Relaxed crystal structures

CsGdIn7Ga3Te12 (I222), relaxed in r2SCAN+rVV10:
{"group": "I222", "cell": {"a": 8.576, "b": 8.577, "c": 21.303}, "sites": [["Gd", "2a", 0, 0, 0], ["Cs", "2d", 0, 0.5, 0], ["Ga", "4i", 0, 0, 0.1653], ["In", "4i", 0, 0, 0.3309], ["Ga", "2c", 0, 0, 0.5], ["In", "4j", 0, 0.5, 0.1837], ["In", "4j", 0, 0.5, 0.3392], ["In", "2b", 0.5, 0, 0], ["Te", "8k", 0.1858, 0.1743, 0.0947], ["Te", "8k", 0.1728, 0.828, 0.2421], ["Te", "8k", 0.1626, 0.18, 0.4203]]}

RbGdIn7Ga3Te12 (C2), relaxed in r2SCAN+rVV10:
{"group": "I2", "cell": {"a": 8.545, "b": 8.567, "c": 21.229, "beta": 89.01}, "sites": [["Gd", "2a", 0, 0.0317, 0], ["Rb", "2a", 0, 0.5153, 0], ["In", "2b", 0.5, 0.9807, 0], ["Ga", "2b", 0.5, 0.4865, 0], ["Ga", "4c", 0.009, 0.0091, 0.1647], ["In", "4c", 0.9807, 0.9972, 0.3314], ["In", "4c", 0.5332, 1.0061, 0.1646], ["In", "4c", 0.459, 0.9903, 0.3206], ["Te", "4c", 0.1962, 0.1874, 0.0953], ["Te", "4c", 0.8285, 0.8312, 0.0926], ["Te", "4c", 0.8265, 0.1786, 0.2413], ["Te", "4c", 0.169, 0.8321, 0.2427], ["Te", "4c", 0.1591, 0.1684, 0.419], ["Te", "4c", 0.8228, 0.8156, 0.4233]]}

RbGdIn8Ga2Te12 (C2), relaxed in r2SCAN+rVV10:
{"group": "I2", "cell": {"a": 8.584, "b": 8.594, "c": 21.362, "beta": 87.58}, "sites": [["Gd", "2a", 0, 0.0774, 0], ["In", "2a", 0, 0.5695, 0], ["Rb", "2b", 0.5, 0.9925, 0], ["In", "2b", 0.5, 0.4851, 0], ["In", "4c", 0.0142, 0.0017, 0.1655], ["Ga", "4c", 0.9851, 0.9941, 0.3311], ["In", "4c", 0.5322, 1.0027, 0.1826], ["In", "4c", 0.4618, 0.9849, 0.3375], ["Te", "4c", 0.2107, 0.2004, 0.0944], ["Te", "4c", 0.8322, 0.8364, 0.0804], ["Te", "4c", 0.825, 0.1689, 0.2539], ["Te", "4c", 0.1667, 0.8244, 0.2527], ["Te", "4c", 0.1601, 0.1657, 0.4066], ["Te", "4c", 0.8114, 0.8279, 0.4143]]}
